Relaxed structures from a DFT study of interstitial H in amorphous In-Ga oxide (In:Ga = 2:1)

They can include metastable forms and reference structures, such as a clean host or a free molecule. Learned potentials proposed many of the starting structures, and made any amorphous part.

A periodic cell (Ga24HIn48O108, charge +1), relaxed in r2SCAN:
181
Lattice="13.1454 0 0 0 13.1454 0 0 0 13.1454" pbc="T T T"
In 7.518 0.831 0.112
Ga 10.75 2.616 0.148
Ga 4.768 2.742 0.094
O 11.886 6.015 0.306
O 4.631 6.569 0.437
O 9.684 8.169 0.51
O 11.236 10.753 0.647
O 3.334 11.743 0.561
In 12.014 12.731 0.596
O 8.964 12.643 0.715
O 2.286 8.688 0.812
O 5.849 12.761 0.796
O 6.932 5.194 0.887
O 1.5 5.706 0.938
O 7.232 9.826 0.915
O 0.595 0.917 1.005
O 3.716 1.271 0.999
O 9.05 2.151 0.967
In 9.169 10.584 1.034
O 6.316 2.356 1.116
In 7.921 7.11 1.162
O 3.884 3.99 1.302
In 13.031 4.493 1.42
In 5.397 10.821 1.391
Ga 12.546 9.832 1.728
O 0.984 10.953 1.792
O 11.436 3.076 1.941
In 7.908 3.69 1.949
In 10.919 6.945 1.877
In 2.249 13.004 1.913
O 12.836 7.995 2.106
In 5.201 5.723 2.297
O 9.22 5.6 2.432
O 4.372 9.357 2.402
In 5.303 0.943 2.499
O 11.415 0.056 2.58
In 9.216 0.585 2.57
Ga 2.903 3.654 2.806
O 6.658 7.252 2.774
In 2.355 9.566 2.812
In 12.851 1.674 2.883
O 1.112 3.351 2.893
O 9.271 11.373 3.009
O 12.159 5.569 3.165
O 9.975 8.138 3.301
O 7.139 0.715 3.441
O 3.88 12.698 3.393
O 6.385 4.303 3.478
O 11.88 10.246 3.461
O 8.942 2.805 3.595
O 6.158 11.036 3.611
In 10.564 4.114 3.736
O 3.677 5.099 3.699
Ga 0.285 6.9 3.714
O 1.292 0.467 3.76
O 3.97 2.343 3.754
O 1.89 7.896 3.928
In 5.672 8.767 4.006
Ga 10.918 11.806 3.98
H 6.865 4.903 4.138
In 8.616 6.943 4.375
O 1.556 10.644 4.547
O 12.004 2.637 4.603
Ga 10.932 9.003 4.641
In 8.04 10.887 4.591
Ga 4.671 11.553 4.642
O 9.671 0.245 4.667
O 1.254 5.671 4.847
O 4.751 7.13 4.885
O 7.606 8.79 4.893
Ga 0.791 12.235 4.956
In 7.992 1.623 5.126
In 5.006 3.732 5.059
Ga 2.966 6.515 5.084
O 12.447 7.838 5.104
O 4.257 9.891 5.235
In 3.094 1.141 5.289
O 9.861 5.304 5.347
O 12.161 12.476 5.333
In 0.387 3.89 5.381
O 7.21 5.793 5.399
O 10.144 10.591 5.385
In 1.057 9.032 5.786
In 11.133 1.129 5.961
O 9.885 7.983 6.041
O 6.784 3.105 6.062
O 4.378 12.651 6.125
O 1.862 2.751 6.279
O 4.11 5.218 6.361
Ga 5.729 6.404 6.378
O 1.711 13.024 6.406
In 11.323 6.513 6.473
O 7.373 10.825 6.55
O 4.414 2.278 6.596
O 9.535 2.479 6.619
O 2.49 7.714 6.567
In 8.261 4.463 6.791
O 12.325 4.761 6.825
O 7.333 0.638 6.95
O 12.636 9.939 7.026
In 8.254 8.962 7.084
O 5.919 8.093 7.203
In 4 9.11 7.165
In 10.926 11.15 7.273
O 12.378 1.94 7.412
O 2.148 10.396 7.487
Ga 3.121 12.029 7.472
Ga 6.021 2.072 7.696
In 3.187 3.894 7.676
O 10.298 13.102 7.686
In 6.351 12.083 7.765
O 6.529 5.412 7.862
In 1.054 1.325 7.975
Ga 8.904 1.277 8
In 11.297 3.553 8.222
O 4.586 11.041 8.253
O 9.557 4.791 8.428
O 9.524 10.142 8.425
O 11.264 6.983 8.534
Ga 0.628 10.037 8.498
O 7.607 2.552 8.663
O 8.223 7.602 8.731
O 2.578 0.044 8.851
O 5.438 0.679 8.971
O 4.839 3.28 8.963
O 2.157 5.344 8.971
O 2.107 2.731 9.111
Ga 9.573 6.482 9.186
In 6.149 7.68 9.244
O 3.953 8.506 9.222
O 0.741 8.371 9.262
O 10.095 2.027 9.411
Ga 5.936 4.663 9.435
O 7.621 12.154 9.526
O 12.964 11.253 9.562
In 2.464 7.218 9.736
O 12.472 4.005 9.886
Ga 12.341 7.574 9.893
Ga 1.148 4.189 10
Ga 8.979 10.952 9.984
In 3.76 1.687 10.085
O 6.365 9.568 10.07
O 0.104 1.019 10.201
In 11.221 0.562 10.334
O 5.178 6.188 10.26
In 4.399 10.366 10.335
Ga 6.429 0.147 10.494
In 1.374 12.425 10.479
In 8.567 3.016 10.556
O 7.262 4.558 10.694
O 10.459 11.849 10.714
O 11.216 8.722 10.821
O 2.418 10.646 10.915
O 9.935 6.414 10.993
O 0.012 6.405 11.066
O 7.771 1.164 11.273
O 5.209 12.103 11.303
O 8.848 9.818 11.525
In 11.962 10.518 11.453
O 2.541 0.675 11.631
O 1.847 3.682 11.633
In 11.56 5.01 11.581
O 5.066 1.476 11.788
O 2.63 7.101 11.828
Ga 9.686 8.094 11.761
O 9.961 3.68 11.982
O 4.68 4.12 11.992
In 6.16 5.64 12.128
In 6.842 9.344 12.051
In 0.756 1.9 12.162
O 7.45 7.359 12.242
O 0.192 11.954 12.256
O 11.326 1.037 12.443
O 4.767 9.49 12.5
In 2.987 5.11 12.738
Ga 4.216 13.108 12.659
O 12.547 3.4 12.787
O 13.123 9.274 12.819
In 1.758 10.494 12.906
In 0.579 7.3 13.05
Ga 3.755 8.076 13.07

A periodic cell (Ga24HIn48O108, charge +1), relaxed in HSE06:
181
Lattice="13.1454 0 0 0 13.1454 0 0 0 13.1454" pbc="T T T"
In 7.486 0.849 0.131
Ga 4.751 2.747 0.106
Ga 10.735 2.618 0.165
O 11.872 6.004 0.302
O 4.598 6.556 0.429
O 9.667 8.129 0.5
O 11.213 10.766 0.647
O 3.315 11.762 0.574
In 12.046 12.726 0.614
O 2.293 8.695 0.797
O 8.91 12.675 0.761
O 5.825 12.762 0.811
O 6.907 5.163 0.893
O 1.471 5.714 0.904
O 7.245 9.889 0.883
O 0.604 0.922 0.997
O 3.711 1.272 1.02
O 9.025 2.178 0.982
O 6.294 2.355 1.131
In 9.158 10.638 1.062
In 7.921 7.053 1.163
O 3.86 3.991 1.3
In 13.022 4.497 1.41
In 5.391 10.809 1.36
Ga 12.531 9.825 1.711
O 0.971 10.938 1.79
O 11.434 3.081 1.948
In 10.909 6.94 1.869
In 2.26 13.026 1.918
In 7.879 3.685 1.978
O 12.812 7.991 2.106
In 5.185 5.728 2.282
O 9.197 5.622 2.428
In 5.302 0.939 2.506
O 4.349 9.434 2.451
O 11.417 0.069 2.57
In 9.217 0.614 2.572
O 6.609 7.276 2.723
Ga 2.898 3.666 2.814
In 2.327 9.557 2.798
In 12.856 1.685 2.878
O 1.111 3.354 2.852
O 9.265 11.381 3.032
O 12.145 5.571 3.151
O 9.98 8.127 3.303
O 7.142 0.768 3.434
O 11.866 10.252 3.443
O 6.367 4.328 3.491
O 3.879 12.747 3.454
O 8.94 2.843 3.61
O 6.172 11.047 3.626
O 1.277 0.46 3.728
In 10.576 4.114 3.738
O 3.67 5.12 3.684
Ga 0.266 6.901 3.713
O 3.968 2.367 3.769
O 1.871 7.894 3.914
In 5.657 8.762 4.008
Ga 10.921 11.818 3.972
H 6.847 4.933 4.141
In 8.63 6.947 4.38
O 1.548 10.638 4.542
O 9.692 0.287 4.642
O 12.03 2.651 4.607
Ga 10.937 9.007 4.624
In 8.038 10.847 4.592
Ga 4.685 11.549 4.648
O 1.245 5.665 4.836
O 4.744 7.132 4.891
O 7.593 8.771 4.888
Ga 0.802 12.241 4.938
In 8.006 1.623 5.128
In 5.019 3.728 5.065
Ga 2.958 6.524 5.062
O 12.442 7.842 5.111
In 3.144 1.127 5.286
O 9.869 5.311 5.333
O 4.293 9.897 5.27
O 12.173 12.49 5.31
In 0.393 3.899 5.413
O 7.218 5.803 5.384
O 10.153 10.59 5.375
In 1.05 9.04 5.778
In 11.151 1.135 5.955
O 9.885 7.984 6.032
O 6.803 3.099 6.06
O 4.405 12.636 6.147
O 1.878 2.761 6.288
O 4.123 5.2 6.352
Ga 5.733 6.398 6.372
O 1.746 13.038 6.371
In 11.316 6.512 6.472
O 2.48 7.727 6.541
O 4.434 2.273 6.592
O 9.549 2.478 6.619
O 7.401 10.805 6.558
In 8.274 4.467 6.763
O 12.307 4.759 6.825
O 7.333 0.628 6.945
O 12.651 9.971 7.026
In 8.28 8.956 7.088
O 5.89 8.069 7.217
In 3.99 9.101 7.172
In 10.921 11.151 7.251
O 12.393 1.928 7.425
O 2.159 10.402 7.489
Ga 3.138 12.024 7.479
O 10.283 13.093 7.612
Ga 6.04 2.054 7.696
In 3.216 3.891 7.683
O 6.553 5.38 7.834
In 6.361 12.066 7.753
In 1.09 1.34 7.93
Ga 8.923 1.266 7.984
In 11.301 3.541 8.227
O 4.598 11.041 8.272
O 9.573 4.8 8.391
O 9.547 10.142 8.415
O 11.255 7.001 8.52
Ga 0.641 10.039 8.497
O 7.624 2.509 8.675
O 8.213 7.594 8.711
O 2.551 0.041 8.838
O 5.444 0.671 8.98
O 4.856 3.273 8.959
O 2.168 5.335 8.972
O 2.128 2.719 9.108
Ga 9.571 6.48 9.173
In 6.143 7.686 9.242
O 0.739 8.362 9.24
O 3.93 8.505 9.226
O 10.105 1.994 9.417
Ga 5.974 4.651 9.416
O 7.616 12.116 9.522
O 13.009 11.238 9.593
In 2.449 7.214 9.725
O 12.479 4.026 9.873
Ga 12.337 7.575 9.879
Ga 1.157 4.172 9.987
Ga 8.999 10.94 9.977
In 3.784 1.68 10.087
O 6.333 9.539 10.108
O 5.224 6.171 10.238
O 0.093 1.026 10.286
In 4.399 10.367 10.347
In 11.221 0.587 10.425
Ga 6.438 0.111 10.487
In 1.379 12.441 10.493
In 8.562 2.968 10.565
O 7.258 4.502 10.709
O 10.478 11.848 10.696
O 11.248 8.735 10.827
O 2.44 10.676 10.949
O 9.946 6.428 10.975
O 13.131 6.419 11.07
O 7.754 1.134 11.294
O 5.201 12.109 11.31
In 11.981 10.53 11.445
O 8.845 9.776 11.483
O 2.556 0.686 11.623
O 1.834 3.698 11.632
In 11.562 4.999 11.58
O 5.052 1.487 11.808
O 2.626 7.099 11.807
Ga 9.734 8.101 11.764
O 9.978 3.652 11.954
O 4.659 4.124 12.005
In 6.151 5.609 12.123
In 6.858 9.306 12.063
In 0.79 1.917 12.18
O 7.396 7.324 12.28
O 0.192 11.947 12.269
O 11.256 1.007 12.507
O 4.785 9.487 12.54
In 2.976 5.118 12.74
Ga 4.213 13.115 12.666
O 12.539 3.381 12.793
O 13.115 9.278 12.839
In 1.755 10.5 12.918
In 0.558 7.303 13.035
Ga 3.747 8.068 13.045

A periodic cell (Ga24In48O108), relaxed in r2SCAN:
180
Lattice="13.1454 0 0 0 13.1454 0 0 0 13.1454" pbc="T T T"
In 7.537 0.832 0.115
Ga 4.755 2.739 0.063
Ga 10.736 2.62 0.161
O 11.878 6.008 0.31
O 4.654 6.559 0.471
O 9.696 8.178 0.514
O 11.242 10.751 0.648
O 3.336 11.734 0.56
In 12.018 12.733 0.603
O 8.983 12.65 0.727
O 2.291 8.686 0.824
O 5.856 12.772 0.796
O 7.008 5.213 0.856
O 1.49 5.707 0.936
O 7.229 9.839 0.919
O 0.599 0.922 1.004
O 3.719 1.255 0.978
O 9.041 2.168 0.987
O 6.313 2.342 1.041
In 9.172 10.588 1.034
In 7.942 7.116 1.157
O 3.817 3.95 1.257
In 13.031 4.49 1.424
In 5.415 10.856 1.435
Ga 12.545 9.829 1.737
O 0.981 10.947 1.792
O 11.444 3.073 1.943
In 10.916 6.935 1.889
In 2.267 13.015 1.908
In 7.85 3.678 2.024
O 12.829 7.991 2.1
In 5.273 5.679 2.323
O 4.387 9.363 2.4
In 5.304 1.025 2.499
O 9.239 5.579 2.455
O 11.421 0.054 2.588
In 9.224 0.602 2.583
Ga 2.906 3.689 2.817
O 6.703 7.257 2.79
In 2.367 9.574 2.816
In 12.859 1.675 2.887
O 1.106 3.368 2.922
O 9.276 11.367 3.01
O 12.165 5.566 3.169
O 6.248 4.119 3.301
O 9.948 8.111 3.31
O 7.135 0.737 3.444
O 3.909 12.711 3.374
O 11.866 10.228 3.464
O 8.985 2.761 3.61
O 6.172 11.047 3.617
O 1.298 0.465 3.745
In 10.561 4.115 3.736
O 3.642 5.175 3.657
Ga 0.282 6.902 3.716
O 3.944 2.369 3.759
O 1.88 7.906 3.922
In 5.683 8.778 4.012
Ga 10.923 11.797 3.985
In 8.544 6.89 4.335
O 1.551 10.646 4.546
O 12.004 2.626 4.608
Ga 10.897 8.982 4.647
In 8.052 10.897 4.603
Ga 4.684 11.582 4.64
O 9.665 0.219 4.682
O 1.244 5.687 4.866
O 4.748 7.173 4.912
O 7.614 8.802 4.89
Ga 0.806 12.247 4.948
In 5.145 3.803 4.997
In 8.002 1.634 5.139
Ga 2.973 6.517 5.058
O 12.435 7.836 5.1
O 4.26 9.922 5.233
In 3.122 1.185 5.299
O 9.852 5.299 5.345
O 12.174 12.475 5.329
In 0.388 3.893 5.36
O 10.148 10.589 5.391
O 7.21 5.862 5.517
In 1.042 9.031 5.781
In 11.131 1.115 5.964
O 6.833 3.119 6.108
O 9.883 7.985 6.053
O 4.389 12.673 6.128
O 1.855 2.753 6.282
O 4.121 5.22 6.321
Ga 5.709 6.436 6.41
O 1.731 13.039 6.392
In 11.308 6.505 6.466
O 4.455 2.323 6.566
O 9.562 2.472 6.645
O 2.486 7.724 6.554
O 7.375 10.83 6.556
In 8.246 4.522 6.802
O 12.313 4.75 6.811
O 7.339 0.638 6.948
O 12.632 9.928 7.039
In 8.233 8.943 7.075
O 5.921 8.136 7.223
In 3.992 9.118 7.156
In 10.916 11.132 7.288
O 12.373 1.919 7.422
O 2.142 10.408 7.484
Ga 3.124 12.036 7.465
In 3.212 3.894 7.638
Ga 6.032 2.084 7.696
O 10.298 13.088 7.699
In 6.35 12.087 7.767
O 6.464 5.455 7.937
In 1.055 1.327 7.963
Ga 8.908 1.272 8.011
In 11.282 3.54 8.207
O 4.58 11.046 8.251
O 9.546 4.79 8.437
O 9.506 10.133 8.431
O 11.271 6.975 8.535
Ga 0.633 10.033 8.504
O 7.606 2.52 8.695
O 8.228 7.602 8.742
O 2.568 0.043 8.848
O 5.431 0.675 8.958
O 4.828 3.273 8.972
O 2.177 5.345 8.962
O 2.112 2.734 9.086
Ga 9.578 6.482 9.191
O 3.939 8.504 9.214
In 6.154 7.66 9.25
O 0.741 8.371 9.276
O 10.098 2.028 9.422
Ga 5.88 4.67 9.492
O 7.615 12.161 9.529
O 12.961 11.246 9.567
In 2.466 7.212 9.756
O 12.476 4.012 9.866
Ga 12.333 7.578 9.901
Ga 1.155 4.184 9.975
Ga 8.97 10.956 9.987
In 3.744 1.674 10.068
O 6.363 9.56 10.067
O 0.101 1.022 10.213
In 11.217 0.568 10.35
O 5.155 6.216 10.317
In 4.395 10.352 10.332
Ga 6.419 0.161 10.495
In 1.364 12.424 10.483
In 8.559 3.021 10.563
O 7.253 4.565 10.7
O 10.458 11.85 10.713
O 11.195 8.722 10.823
O 2.415 10.649 10.912
O 9.942 6.409 10.996
O 0.011 6.41 11.069
O 7.776 1.159 11.274
O 5.215 12.09 11.301
O 8.841 9.837 11.537
In 11.954 10.513 11.46
O 2.535 0.672 11.628
O 1.85 3.685 11.613
In 11.569 5.003 11.577
O 5.055 1.466 11.752
O 2.632 7.095 11.849
Ga 9.651 8.089 11.761
O 9.971 3.673 11.972
O 4.69 4.13 11.977
In 6.174 5.655 12.149
In 6.829 9.366 12.054
In 0.765 1.907 12.163
O 7.489 7.389 12.223
O 0.187 11.95 12.26
O 11.311 1.036 12.458
O 4.755 9.47 12.484
In 2.989 5.106 12.742
Ga 4.231 13.097 12.66
O 12.55 3.398 12.786
O 13.132 9.269 12.806
In 1.763 10.487 12.907
In 0.575 7.297 13.056
Ga 3.768 8.06 13.1

A periodic cell (Ga24In48O108), relaxed in HSE06:
180
Lattice="13.1454 0 0 0 13.1454 0 0 0 13.1454" pbc="T T T"
In 7.496 0.848 0.138
Ga 4.731 2.743 0.08
Ga 10.713 2.625 0.178
O 11.864 5.999 0.302
O 4.622 6.545 0.479
O 9.685 8.135 0.497
O 11.216 10.765 0.649
O 3.315 11.75 0.583
In 12.043 12.731 0.618
O 2.298 8.695 0.808
O 8.922 12.683 0.78
O 5.827 12.767 0.819
O 6.976 5.18 0.867
O 1.457 5.716 0.901
O 7.248 9.902 0.881
O 0.602 0.93 0.993
O 3.71 1.244 1.006
O 9.007 2.197 1
O 6.281 2.337 1.068
In 7.955 7.046 1.148
In 9.162 10.643 1.07
O 3.767 3.932 1.244
In 13.019 4.494 1.414
In 5.406 10.827 1.384
Ga 12.527 9.825 1.721
O 0.966 10.93 1.791
O 11.435 3.08 1.948
In 10.91 6.934 1.88
In 2.269 13.036 1.915
In 7.81 3.67 2.053
O 12.807 7.99 2.1
In 5.262 5.715 2.336
O 9.222 5.602 2.443
In 5.297 1.009 2.51
O 4.364 9.429 2.451
O 11.416 0.068 2.576
In 9.223 0.638 2.588
Ga 2.895 3.704 2.823
O 6.693 7.287 2.754
In 2.339 9.565 2.799
In 12.855 1.688 2.88
O 1.096 3.373 2.893
O 9.268 11.376 3.037
O 12.152 5.569 3.154
O 6.226 4.162 3.318
O 9.952 8.106 3.307
O 7.134 0.792 3.447
O 11.85 10.236 3.447
O 3.891 12.78 3.471
O 8.977 2.798 3.623
O 3.614 5.213 3.619
O 6.178 11.061 3.626
O 1.267 0.452 3.704
In 10.566 4.12 3.734
Ga 0.263 6.903 3.715
O 3.942 2.402 3.774
O 1.861 7.905 3.905
In 5.671 8.783 4.019
Ga 10.923 11.811 3.978
In 8.546 6.903 4.321
O 1.548 10.637 4.54
O 12.025 2.639 4.609
Ga 10.899 8.987 4.631
In 8.045 10.869 4.606
O 9.688 0.262 4.659
Ga 4.701 11.578 4.655
O 1.233 5.685 4.855
O 4.751 7.163 4.892
O 7.603 8.795 4.892
Ga 0.817 12.249 4.927
In 5.162 3.787 5.007
Ga 2.966 6.527 5.023
In 8.022 1.636 5.147
O 12.432 7.841 5.104
In 3.186 1.163 5.289
O 9.859 5.311 5.324
O 4.298 9.927 5.273
O 12.187 12.486 5.309
In 0.397 3.899 5.379
O 10.155 10.593 5.382
O 7.23 5.885 5.512
In 1.036 9.036 5.771
In 11.153 1.12 5.961
O 9.888 7.988 6.04
O 6.86 3.116 6.109
O 4.436 12.653 6.167
O 1.879 2.763 6.279
O 4.137 5.197 6.299
O 1.78 13.05 6.347
Ga 5.712 6.428 6.394
In 11.301 6.502 6.456
O 2.484 7.738 6.52
O 4.482 2.313 6.564
O 7.401 10.816 6.566
O 9.587 2.469 6.651
In 8.257 4.538 6.776
O 12.296 4.744 6.801
O 7.343 0.631 6.947
O 12.651 9.961 7.039
In 8.261 8.939 7.07
O 5.883 8.107 7.232
In 3.98 9.111 7.172
In 10.915 11.133 7.264
O 12.395 1.903 7.437
O 2.155 10.415 7.485
Ga 3.145 12.031 7.477
In 3.242 3.891 7.639
O 10.287 13.076 7.63
Ga 6.055 2.066 7.701
In 6.354 12.074 7.753
In 1.104 1.346 7.897
O 6.483 5.42 7.908
Ga 8.932 1.261 7.998
In 11.287 3.527 8.205
O 4.592 11.045 8.281
O 9.565 4.805 8.394
O 9.531 10.131 8.418
O 11.266 6.993 8.514
Ga 0.649 10.035 8.502
O 7.625 2.477 8.708
O 8.218 7.593 8.712
O 2.54 0.042 8.833
O 5.438 0.668 8.973
O 4.842 3.266 8.967
O 2.187 5.335 8.958
O 2.132 2.722 9.079
Ga 9.58 6.487 9.172
In 6.15 7.662 9.243
O 3.916 8.505 9.224
O 0.748 8.36 9.251
O 10.108 1.997 9.431
Ga 5.917 4.657 9.473
O 7.608 12.118 9.526
O 13.009 11.232 9.596
In 2.458 7.202 9.749
O 12.481 4.035 9.848
Ga 12.338 7.575 9.878
Ga 1.163 4.166 9.958
Ga 8.993 10.942 9.974
In 3.766 1.672 10.074
O 6.328 9.524 10.107
O 0.087 1.029 10.31
O 5.199 6.197 10.294
In 11.216 0.593 10.441
In 4.397 10.353 10.35
Ga 6.429 0.119 10.49
In 1.368 12.445 10.497
In 8.552 2.972 10.575
O 7.244 4.505 10.721
O 10.476 11.848 10.695
O 11.24 8.733 10.82
O 9.955 6.425 10.973
O 2.439 10.683 10.951
O 13.135 6.421 11.07
O 7.754 1.128 11.3
O 5.206 12.097 11.315
In 11.976 10.525 11.448
O 8.844 9.785 11.484
O 2.55 0.681 11.622
O 1.834 3.701 11.609
In 11.572 4.991 11.574
O 5.036 1.479 11.782
O 2.636 7.093 11.832
Ga 9.719 8.098 11.759
O 9.983 3.651 11.947
O 4.665 4.134 11.992
In 6.854 9.316 12.063
In 0.796 1.927 12.181
In 6.158 5.62 12.15
O 7.428 7.343 12.264
O 0.186 11.943 12.274
O 11.229 1.008 12.524
O 4.784 9.472 12.544
In 2.974 5.111 12.749
Ga 4.223 13.104 12.671
O 12.537 3.382 12.792
O 13.121 9.274 12.827
In 1.756 10.494 12.92
In 0.552 7.301 13.039
Ga 3.763 8.051 13.082

A periodic cell (Ga24HIn48O108, charge -1), relaxed in r2SCAN:
181
Lattice="13.1454 0 0 0 13.1454 0 0 0 13.1454" pbc="T T T"
Ga 4.745 2.698 0.056
Ga 10.765 2.663 0.113
In 7.683 0.688 0.266
O 11.873 6.07 0.293
O 9.7 8.216 0.516
O 3.332 11.672 0.465
In 11.794 12.707 0.492
O 4.7 6.535 0.574
O 9.43 12.602 0.589
O 11.393 10.608 0.72
O 7.109 5.183 0.812
O 2.336 8.672 0.83
O 5.897 12.773 0.767
O 3.715 1.142 0.95
O 9.094 2.194 0.943
O 1.465 5.707 0.923
O 7.239 10.019 0.861
O 0.535 0.875 0.995
In 9.26 10.529 1.041
O 6.29 2.294 1.069
O 3.594 3.752 1.145
In 8.015 7.028 1.126
In 12.995 4.524 1.433
In 5.425 10.931 1.53
O 1.054 10.898 1.787
In 2.218 12.94 1.838
O 11.42 3.062 1.943
In 10.956 7.015 1.891
In 7.727 3.631 2.017
Ga 12.6 9.911 1.975
O 12.862 8.067 2.058
H 7.638 0.424 2.448
O 4.5 9.33 2.408
In 5.227 0.983 2.483
O 9.295 5.64 2.479
O 11.464 0.028 2.617
In 9.424 0.696 2.571
In 5.241 5.966 2.588
Ga 2.809 3.745 2.774
O 6.865 7.373 2.787
In 2.476 9.577 2.805
In 12.886 1.659 2.868
O 1 3.41 2.966
O 9.353 11.31 3.025
O 3.955 12.418 3.102
O 12.163 5.616 3.152
O 6.185 4.28 3.313
O 10.042 8.191 3.347
O 3.407 5.348 3.407
O 8.888 2.739 3.604
O 1.331 0.424 3.746
O 3.694 2.389 3.732
In 10.513 4.115 3.689
Ga 0.305 6.902 3.715
O 11.977 10.276 3.665
O 6.265 11.161 3.686
O 1.881 7.924 3.885
Ga 10.923 11.802 4.045
In 5.788 8.839 4.07
O 6.128 1.382 4.269
In 8.617 6.935 4.316
O 11.947 2.603 4.585
O 1.602 10.658 4.55
Ga 4.68 11.615 4.616
O 9.585 0.21 4.721
O 4.833 7.077 4.655
In 8.123 10.947 4.665
Ga 10.945 9 4.753
In 5.276 3.373 4.913
O 1.21 5.707 4.905
O 7.706 8.849 4.926
Ga 2.992 6.467 4.962
Ga 0.791 12.229 4.966
O 12.477 7.829 5.115
In 7.96 1.615 5.206
O 4.324 9.924 5.205
In 3 1.235 5.336
In 0.351 3.89 5.314
O 9.897 5.296 5.327
O 12.154 12.52 5.353
O 7.299 5.944 5.54
O 10.168 10.618 5.484
In 1.099 9.014 5.749
In 11.108 1.135 5.994
O 4.2 12.696 6.021
O 4.155 5.136 6.126
O 9.944 7.982 6.093
O 1.806 2.782 6.289
O 6.872 3.158 6.292
Ga 5.683 6.345 6.309
O 1.618 13.046 6.446
In 11.36 6.486 6.473
O 2.592 7.708 6.454
O 4.425 2.276 6.625
O 7.38 10.823 6.609
O 9.547 2.452 6.68
In 8.266 4.599 6.809
O 12.331 4.729 6.822
O 7.384 0.612 7.035
O 12.674 9.92 7.003
O 5.856 8.061 7.119
In 8.297 8.965 7.091
In 4.016 9.137 7.138
O 12.344 1.943 7.431
In 11.002 11.152 7.376
O 2.175 10.395 7.453
Ga 3.104 12.055 7.45
In 3.248 3.919 7.574
Ga 6.029 2.092 7.783
In 6.427 12.069 7.89
O 10.369 13.104 7.853
In 1.021 1.341 7.993
O 6.41 5.496 7.95
Ga 8.903 1.299 8.086
In 11.275 3.557 8.23
O 4.599 11.074 8.204
O 9.56 4.83 8.416
O 11.306 6.97 8.542
Ga 0.678 10.013 8.478
O 9.54 10.164 8.465
O 8.236 7.602 8.705
O 2.583 0.054 8.843
O 7.585 2.454 8.839
O 2.218 5.354 8.935
O 5.436 0.662 9.002
O 2.13 2.759 9.036
O 4.831 3.289 8.981
Ga 9.604 6.514 9.188
In 6.14 7.635 9.171
O 0.773 8.339 9.211
O 3.947 8.501 9.182
O 10.088 2.08 9.469
Ga 5.873 4.687 9.521
O 12.947 11.253 9.473
O 7.656 12.201 9.631
In 2.499 7.202 9.784
O 12.495 3.999 9.867
Ga 1.177 4.191 9.942
Ga 12.368 7.595 9.911
O 6.39 9.542 10.014
Ga 9.002 10.971 10.032
O 0.114 1.006 10.113
In 3.701 1.684 10.058
In 11.237 0.534 10.195
O 5.159 6.242 10.341
In 4.414 10.339 10.3
In 1.358 12.424 10.467
Ga 6.407 0.219 10.58
In 8.527 3.004 10.672
O 7.259 4.595 10.713
O 11.154 8.717 10.771
O 2.426 10.667 10.811
O 10.502 11.848 10.751
O 0.046 6.386 11.032
O 9.929 6.418 10.995
O 5.233 12.062 11.302
O 7.763 1.155 11.429
In 12.019 10.476 11.382
O 8.842 9.844 11.549
O 2.489 0.677 11.62
O 1.84 3.639 11.573
In 11.589 5.038 11.559
O 5.018 1.45 11.72
Ga 9.626 8.098 11.752
O 2.678 7.023 11.863
O 9.983 3.738 11.969
O 4.718 4.125 11.996
In 6.814 9.396 12.046
In 0.683 1.882 12.156
In 6.162 5.67 12.184
O 7.502 7.42 12.232
O 0.156 11.946 12.244
O 11.449 1.137 12.331
O 0.218 9.17 12.333
O 4.734 9.378 12.371
Ga 4.216 13.058 12.625
In 2.964 5.041 12.745
O 12.558 3.462 12.798
In 1.788 10.437 12.833
In 0.604 7.302 13.042
Ga 3.799 8 13.107
